Relaxed structures from a DFT study of N on O's site in a stack of monoclinic HfO2(010) between TiN(001) electrodes with 3.7 more O per nm²

They can include metastable forms and reference structures, such as a clean host or a free molecule. Learned potentials proposed many of the starting structures, and made any amorphous part.

A periodic cell (Hf56N61O119Ti60), relaxed in r2SCAN:
296
Lattice="10.59 0 0 3.6134 10.0883 0 -0.6001 1.0899 30.2853" pbc="T T T"
N 8.746 0.361 0.042
N 4.669 1.222 0.104
N 11.137 2.077 0.102
N 7.02 2.899 0.104
N 2.929 3.761 0.071
N 9.389 4.552 0.127
N 11.79 6.226 0.086
N 7.655 7.101 0.096
N 3.519 7.975 0.07
N 10.013 8.757 0.139
N 5.913 9.67 0.085
N 5.299 5.449 0.162
N 6.719 0.8 2.12
N 2.605 1.651 2.108
N 9.084 2.477 2.116
N 4.97 3.321 2.12
N 11.457 4.162 2.12
N 7.339 5.003 2.15
N 3.234 5.856 2.123
N 9.708 6.665 2.122
N 5.597 7.55 2.108
N 12.067 8.354 2.113
N 7.967 9.207 2.141
N 3.845 10.057 2.09
Ti 8.773 0.37 2.16
Ti 4.666 1.207 2.184
Ti 11.136 2.072 2.164
Ti 7.025 2.912 2.19
Ti 2.913 3.754 2.176
Ti 9.397 4.567 2.188
Ti 5.295 5.44 2.2
Ti 11.768 6.245 2.19
Ti 7.65 7.108 2.195
Ti 3.538 7.968 2.178
Ti 10.012 8.772 2.192
Ti 5.907 9.646 2.173
Ti 4.97 3.321 4.249
Ti 5.595 7.545 4.243
Ti 3.846 10.059 4.237
N 8.775 0.38 4.275
Ti 6.724 0.794 4.269
N 4.664 1.222 4.269
Ti 2.601 1.65 4.271
N 11.14 2.065 4.274
Ti 9.091 2.471 4.26
N 7.032 2.899 4.28
N 2.918 3.752 4.264
Ti 11.459 4.162 4.288
N 9.398 4.576 4.277
Ti 7.34 4.992 4.302
N 5.286 5.431 4.276
Ti 3.233 5.859 4.273
N 11.764 6.267 4.274
Ti 9.705 6.677 4.269
N 7.65 7.104 4.267
N 3.539 7.959 4.274
Ti 12.07 8.373 4.252
N 10.02 8.782 4.279
Ti 7.969 9.213 4.291
N 5.906 9.636 4.264
Ti 5.284 5.429 6.348
Ti 7.64 7.095 6.344
Ti 8.797 0.375 6.388
N 6.725 0.792 6.427
Ti 4.657 1.237 6.354
N 2.604 1.647 6.419
Ti 0.55 2.061 6.375
N 9.093 2.475 6.434
Ti 7.033 2.885 6.367
N 4.972 3.326 6.397
Ti 2.921 3.759 6.351
N 11.459 4.173 6.429
Ti 9.402 4.56 6.364
N 7.339 4.986 6.433
N 3.229 5.874 6.424
Ti 11.764 6.282 6.357
N 9.704 6.676 6.42
N 5.596 7.535 6.393
Ti 3.54 7.989 6.37
N 12.074 8.374 6.425
Ti 10.031 8.781 6.367
N 7.967 9.213 6.42
Ti 5.898 9.631 6.354
N 3.855 10.063 6.381
N 8.779 0.375 8.437
N 4.661 1.22 8.434
N 2.928 3.78 8.401
N 5.28 5.436 8.443
N 7.634 7.088 8.38
N 3.546 7.993 8.434
N 5.923 9.64 8.428
N 0.569 2.082 8.525
N 7.029 2.86 8.451
N 9.416 4.553 8.465
N 11.736 6.3 8.461
N 10.012 8.77 8.472
Ti 6.744 0.842 8.593
Ti 2.605 1.604 8.56
Ti 4.882 3.345 8.642
Ti 11.511 4.237 8.613
Ti 7.303 4.925 8.581
Ti 3.263 5.931 8.589
Ti 9.648 6.622 8.567
Ti 5.695 7.518 8.648
Ti 7.989 9.246 8.554
Ti 9.155 2.503 8.688
Ti 11.99 8.352 8.716
Ti 3.834 10.011 8.782
O 4.819 3.285 10.441
O 2.479 1.543 10.526
O 1.217 4.194 10.524
O 7.291 4.528 10.482
O 3.201 6.349 10.458
O 9.265 6.643 10.451
O 5.8 7.579 10.456
O 8.168 9.312 10.509
O 6.971 0.891 10.564
O 9.319 2.308 10.593
O 11.74 8.544 10.611
N 3.708 10.001 10.619
Hf 0.721 2.352 11.345
Hf 6.409 2.727 11.427
Hf 9.787 8.355 11.443
Hf 4.194 8.052 11.472
Hf 12.417 10.459 11.65
Hf 7.099 10.458 11.886
Hf 2.534 5.219 11.997
Hf 8.065 5.629 11.97
O 5.053 1.491 12.528
O 10.226 1.472 12.832
O 4.106 6.519 12.792
O 9.55 6.807 12.828
O 5.635 9.13 12.806
O 10.969 9.258 12.937
O 7.637 1.702 13.003
O 1.115 3.906 12.979
O 6.503 4.09 12.963
O 9.061 4.289 13.036
O 2.953 9.037 12.987
O 2.28 1.549 13.12
O 3.74 4.065 13.092
O 8.329 9.139 13.051
O 12.146 6.489 13.185
O 6.839 6.593 13.19
Hf 5.216 5.383 14.001
Hf 10.542 5.414 14.015
Hf 4.376 10.401 14.028
Hf 9.704 10.511 14.017
Hf 7.896 3.215 14.449
Hf 2.536 3.13 14.49
Hf 7.032 8.186 14.456
Hf 12.306 8.189 14.452
O 6.209 2.107 15.149
O 5.362 7.102 15.188
O 10.685 7.1 15.232
O 0.91 1.998 15.251
O 9.324 4.522 15.542
O 3.151 9.543 15.515
O 5.825 9.568 15.524
O 8.478 9.59 15.523
O 11.108 9.599 15.537
O 1.36 4.524 15.56
O 4.021 4.521 15.56
O 6.677 4.548 15.571
O 3.571 2.029 15.847
O 8.824 2.053 15.854
O 2.702 7.089 15.861
O 8 7.112 15.87
Hf 5.239 3.147 16.607
Hf 10.522 3.123 16.609
Hf 4.388 8.161 16.599
Hf 9.688 8.194 16.601
Hf 2.633 5.402 17.042
Hf 7.094 10.445 17.031
Hf 12.375 10.454 17.043
Hf 7.934 5.412 17.051
O 5.179 1.43 17.741
O 10.446 1.428 17.765
O 4.33 6.471 17.755
O 9.625 6.484 17.756
O 1.198 4.018 18.086
O 6.496 4.025 18.095
O 3.002 9.057 18.149
O 5.655 9.064 18.068
O 10.951 9.074 18.077
O 3.847 4.01 18.16
O 9.138 4.02 18.164
O 8.3 9.063 18.152
O 2.531 1.43 18.483
O 7.821 1.439 18.494
O 6.983 6.477 18.496
O 12.281 6.472 18.497
Hf 5.275 5.404 19.197
Hf 10.569 5.409 19.193
Hf 4.435 10.445 19.185
Hf 9.731 10.458 19.194
Hf 2.573 3.141 19.625
Hf 7.869 3.152 19.637
Hf 7.032 8.194 19.622
Hf 12.325 8.188 19.628
O 0.87 2.069 20.334
O 6.158 2.081 20.339
O 5.325 7.119 20.332
O 10.615 7.123 20.33
O 1.354 4.522 20.75
O 4.005 4.537 20.672
O 9.304 4.54 20.682
O 3.169 9.578 20.666
O 5.81 9.573 20.732
O 8.458 9.587 20.664
O 11.107 9.579 20.741
O 6.652 4.533 20.763
O 3.511 2.083 21.083
O 8.833 2.082 21.067
O 2.682 7.115 21.071
O 7.977 7.127 21.073
Hf 10.521 3.141 21.781
Hf 5.212 3.156 21.787
Hf 4.375 8.186 21.768
Hf 9.676 8.193 21.779
Hf 2.615 5.4 22.217
Hf 7.921 5.438 22.225
Hf 7.066 10.453 22.208
Hf 12.376 10.47 22.214
O -0.129 1.456 22.974
O 5.127 1.478 22.962
O 4.305 6.487 22.958
O 9.607 6.507 22.969
O 1.194 3.996 23.291
O 3.824 4.009 23.299
O 6.474 4.033 23.31
O 9.152 4.057 23.323
O 5.631 9.048 23.255
O 2.988 9.073 23.288
O 8.284 9.079 23.261
O 10.95 9.067 23.265
O 7.794 1.503 23.586
O 1.622 6.49 23.594
O 6.945 6.495 23.641
O 2.488 1.401 23.679
Hf 9.76 10.465 24.317
Hf 5.268 5.421 24.365
Hf 10.59 5.402 24.379
Hf 4.414 10.386 24.376
Hf 2.606 3.09 24.805
Hf 7.916 3.201 24.795
Hf 7.089 8.223 24.814
Hf 12.365 8.171 24.801
O 5.477 7.005 25.642
O 10.759 7.105 25.641
O 6.382 1.955 25.666
O 8.572 9.526 25.729
O 1.042 1.813 25.828
O 3.993 4.454 25.772
O 3.237 9.323 25.799
O 11.194 9.69 25.841
O 1.349 4.339 25.894
O 9.36 4.565 25.863
O 5.805 9.511 25.858
O 9.024 2.092 26.045
O 2.777 6.793 25.986
O 8.203 7.08 26.026
O 6.69 4.449 26.058
O 3.641 2.02 26.29
Hf 9.773 8.361 26.828
Hf 5.219 3.129 26.941
Hf 4.252 7.983 26.856
Hf 10.497 3.146 27.193
Hf 7.972 1.04 27.425
Hf 2.543 5.249 27.383
Hf 8.116 5.579 27.35
Hf 5.923 10.877 27.399
O 9.902 1.271 28.244
O 11.194 5.057 28.22
O 6.343 2.014 28.273
O 1.725 2.612 28.257
O 8.716 3.768 28.276
O 4.156 4.283 28.312
O 5.029 9.097 28.335
O 11.094 9.346 28.301
O 6.521 6.033 28.376
O 3.068 6.964 28.367
O 9.113 7.238 28.364
O 7.526 10.345 28.377
Ti 10.95 5.266 30.117
Ti 1.968 2.682 30.24
Ti 8.506 3.647 30.247
Ti 6.629 6.112 30.188
Ti 5.033 8.708 30.247
Ti 11.413 9.372 30.243
Ti 7.467 10.284 30.184
Ti 3.158 11.128 30.183
Ti 6.152 1.93 30.275
Ti 4.347 4.363 30.278
Ti 2.695 7.004 30.26
Ti 9.07 7.676 30.259

A periodic cell (Hf56N61O119Ti60), relaxed in r2SCAN:
296
Lattice="10.59 0 0 3.6134 10.0883 0 -0.6001 1.0899 30.2853" pbc="T T T"
N 8.733 0.328 0.03
N 4.656 1.188 0.093
N 11.116 2.049 0.099
N 7.007 2.864 0.104
N 2.913 3.73 0.067
N 9.376 4.514 0.119
N 11.775 6.192 0.082
N 7.641 7.065 0.091
N 3.507 7.943 0.063
N 9.998 8.72 0.131
N 5.901 9.635 0.081
N 5.287 5.411 0.158
N 6.703 0.762 2.115
N 2.587 1.613 2.099
N 9.067 2.438 2.121
N 4.954 3.282 2.115
N 11.439 4.122 2.124
N 7.325 4.962 2.148
N 3.219 5.817 2.117
N 9.692 6.625 2.121
N 5.581 7.51 2.1
N 12.051 8.315 2.106
N 7.95 9.169 2.133
N 3.827 10.019 2.081
Ti 8.752 0.33 2.153
Ti 4.65 1.167 2.179
Ti 11.116 2.034 2.159
Ti 7.008 2.872 2.186
Ti 2.897 3.717 2.173
Ti 9.381 4.528 2.179
Ti 5.28 5.399 2.196
Ti 11.753 6.209 2.184
Ti 7.634 7.069 2.191
Ti 3.522 7.93 2.17
Ti 9.995 8.733 2.187
Ti 5.894 9.605 2.168
Ti 2.579 1.603 4.233
Ti 4.951 3.274 4.244
Ti 5.578 7.5 4.232
Ti 12.051 8.329 4.241
Ti 3.828 10.011 4.226
N 8.755 0.334 4.264
Ti 6.703 0.747 4.258
N 4.641 1.178 4.271
N 11.122 2.018 4.268
Ti 9.068 2.429 4.285
N 7.01 2.854 4.276
N 2.898 3.704 4.268
Ti 11.438 4.116 4.302
N 9.379 4.534 4.27
Ti 7.323 4.948 4.301
N 5.268 5.385 4.271
Ti 3.215 5.811 4.254
N 11.745 6.221 4.27
Ti 9.688 6.634 4.263
N 7.632 7.061 4.262
N 3.52 7.912 4.259
N 10 8.738 4.277
Ti 7.947 9.171 4.281
N 5.886 9.592 4.262
Ti 5.255 5.373 6.34
Ti 7.617 7.056 6.335
Ti 8.774 0.306 6.374
N 6.696 0.74 6.419
Ti 4.614 1.186 6.358
N 2.58 1.597 6.402
Ti 0.545 2.003 6.372
N 9.067 2.425 6.432
Ti 6.988 2.828 6.366
N 4.948 3.271 6.394
Ti 2.905 3.686 6.356
N 11.44 4.123 6.432
Ti 9.383 4.525 6.373
N 7.317 4.936 6.42
N 3.208 5.81 6.408
Ti 11.752 6.239 6.357
N 9.685 6.631 6.415
N 5.578 7.483 6.38
Ti 3.526 7.924 6.352
N 12.052 8.321 6.412
Ti 10.003 8.736 6.364
N 7.941 9.164 6.418
Ti 5.876 9.599 6.354
N 3.832 10.008 6.371
N 8.741 0.317 8.422
N 4.63 1.164 8.42
N 2.905 3.713 8.43
N 5.258 5.38 8.427
N 7.618 7.037 8.367
N 3.531 7.895 8.363
N 5.892 9.582 8.428
N 0.524 2.022 8.508
Ti 9.101 2.437 8.527
N 6.995 2.799 8.469
N 9.396 4.514 8.479
Ti 7.292 4.894 8.536
N 11.724 6.255 8.452
N 9.987 8.722 8.47
Ti 6.719 0.746 8.599
Ti 11.484 4.175 8.562
Ti 3.25 5.883 8.614
Ti 9.627 6.589 8.554
Ti 5.672 7.445 8.64
Ti 7.938 9.208 8.585
Ti 2.547 1.576 8.727
Ti 4.883 3.274 8.664
Ti 11.987 8.289 8.719
Ti 3.81 9.936 8.742
O 4.962 3.209 10.448
O 2.547 1.511 10.53
O 7.317 4.582 10.452
O 3.256 6.313 10.46
O 9.246 6.672 10.471
O 5.861 7.447 10.452
O 8.111 9.293 10.523
N 3.572 9.7 10.516
O 6.908 0.694 10.579
O 8.916 2.313 10.625
O 11.747 4.299 10.562
O 11.698 8.455 10.606
Hf 6.652 2.688 11.325
Hf 9.768 8.416 11.421
Hf 10.503 3.143 11.633
Hf 4.361 8.064 11.553
Hf 12.462 10.325 11.581
Hf 3.565 0.53 11.918
Hf 7.998 5.73 11.921
Hf 2.559 5.269 12.018
O 5.231 1.536 12.497
O 10.483 1.439 12.584
O 9.197 4.25 12.784
O 4.092 6.53 12.84
O 5.687 9.188 12.77
O 6.611 4.135 12.926
O 9.491 6.832 12.87
O 11.012 9.251 12.938
O 7.778 1.699 13.041
O 3.014 9.094 13.019
O 1.133 4.021 13.108
O 3.762 4.085 13.099
O 8.378 9.198 13.064
O 12.158 6.568 13.192
O 6.804 6.662 13.18
O 2.59 1.47 13.439
Hf 5.25 5.392 14.007
Hf 4.473 10.474 14.02
Hf 9.758 10.539 14.003
Hf 10.561 5.562 14.059
Hf 2.587 3.182 14.545
Hf 7.869 3.223 14.457
Hf 7.068 8.251 14.456
Hf 12.364 8.268 14.463
O 6.205 2.165 15.136
O 0.859 2.1 15.182
O 5.392 7.139 15.187
O 10.726 7.18 15.26
O 9.298 4.562 15.432
O 3.208 9.61 15.517
O 5.858 9.603 15.54
O 8.51 9.655 15.537
O 11.153 9.66 15.548
O 1.355 4.599 15.627
O 4.041 4.567 15.569
O 6.677 4.592 15.576
O 8.815 2.115 15.886
O 2.729 7.145 15.879
O 8.032 7.165 15.858
O 3.537 2.127 15.991
Hf 5.252 3.189 16.646
Hf 10.527 3.192 16.608
Hf 4.422 8.2 16.598
Hf 9.711 8.264 16.624
Hf 7.939 5.474 17.049
Hf 2.653 5.453 17.065
Hf 7.121 10.482 17.059
Hf 12.417 10.5 17.053
O 5.234 1.453 17.743
O 10.508 1.475 17.737
O 9.649 6.518 17.737
O 4.359 6.514 17.767
O 1.213 4.047 18.114
O 6.515 4.067 18.105
O 9.147 4.071 18.131
O 5.684 9.1 18.077
O 10.983 9.115 18.085
O 3.87 4.055 18.18
O 3.031 9.103 18.16
O 8.332 9.093 18.168
O 2.577 1.447 18.536
O 7.87 1.47 18.519
O 7.004 6.519 18.496
O 12.299 6.512 18.51
Hf 5.291 5.441 19.216
Hf 10.585 5.447 19.198
Hf 4.458 10.482 19.195
Hf 9.763 10.49 19.217
Hf 2.585 3.178 19.641
Hf 7.889 3.191 19.641
Hf 7.049 8.232 19.637
Hf 12.349 8.228 19.64
O 0.875 2.105 20.337
O 6.174 2.121 20.337
O 5.344 7.153 20.343
O 10.627 7.162 20.328
O 4.017 4.569 20.684
O 9.315 4.567 20.668
O 3.186 9.609 20.674
O 5.822 9.604 20.741
O 8.474 9.618 20.672
O 11.124 9.611 20.749
O 1.361 4.559 20.762
O 6.664 4.567 20.767
O 3.516 2.118 21.104
O 8.837 2.117 21.081
O 2.692 7.143 21.08
O 7.989 7.153 21.077
Hf 5.222 3.182 21.798
Hf 10.529 3.169 21.791
Hf 4.384 8.21 21.782
Hf 9.686 8.215 21.79
Hf 2.625 5.426 22.232
Hf 7.928 5.464 22.235
Hf 7.075 10.48 22.22
Hf 12.389 10.499 22.225
O -0.116 1.478 22.976
O 5.141 1.496 22.96
O 4.313 6.509 22.968
O 9.616 6.526 22.971
O 1.204 4.014 23.298
O 3.834 4.029 23.309
O 6.485 4.053 23.31
O 9.158 4.078 23.324
O 2.993 9.095 23.296
O 5.639 9.067 23.261
O 8.289 9.097 23.265
O 10.958 9.086 23.27
O 7.801 1.519 23.593
O 1.622 6.511 23.599
O 6.949 6.515 23.644
O 2.497 1.416 23.691
Hf 9.763 10.479 24.326
Hf 5.275 5.431 24.378
Hf 10.594 5.414 24.39
Hf 4.417 10.399 24.387
Hf 2.612 3.103 24.815
Hf 7.919 3.214 24.803
Hf 7.09 8.238 24.823
Hf 12.36 8.188 24.81
O 6.367 1.98 25.648
O 5.474 7.019 25.645
O 10.751 7.12 25.644
O 8.569 9.538 25.731
O 1.04 1.824 25.83
O 3.993 4.468 25.781
O 3.233 9.333 25.805
O 11.186 9.705 25.847
O 1.346 4.348 25.896
O 9.361 4.569 25.867
O 5.801 9.524 25.858
O 9.016 2.091 26.05
O 2.762 6.801 25.991
O 8.192 7.088 26.037
O 6.689 4.463 26.052
O 3.639 2.031 26.304
Hf 9.763 8.371 26.838
Hf 5.224 3.139 26.946
Hf 4.239 7.982 26.859
Hf 10.499 3.135 27.199
Hf 7.98 1.039 27.445
Hf 2.536 5.247 27.392
Hf 8.132 5.582 27.364
Hf 5.925 10.876 27.408
O 9.908 1.25 28.243
O 11.175 5.039 28.218
O 6.33 1.996 28.267
O 1.715 2.599 28.262
O 8.697 3.734 28.268
O 4.144 4.274 28.316
O 5.027 9.081 28.335
O 11.096 9.333 28.297
O 6.522 5.998 28.376
O 3.063 6.954 28.37
O 9.113 7.228 28.365
O 7.523 10.312 28.372
Ti 10.933 5.234 30.118
Ti 8.493 3.609 30.232
Ti 6.617 6.077 30.189
Ti 5.02 8.674 30.241
Ti 11.401 9.342 30.241
Ti 7.45 10.245 30.181
Ti 3.15 11.092 30.184
Ti 6.128 1.894 30.274
Ti 1.961 2.652 30.259
Ti 4.333 4.333 30.276
Ti 2.68 6.971 30.27
Ti 9.059 7.65 30.271
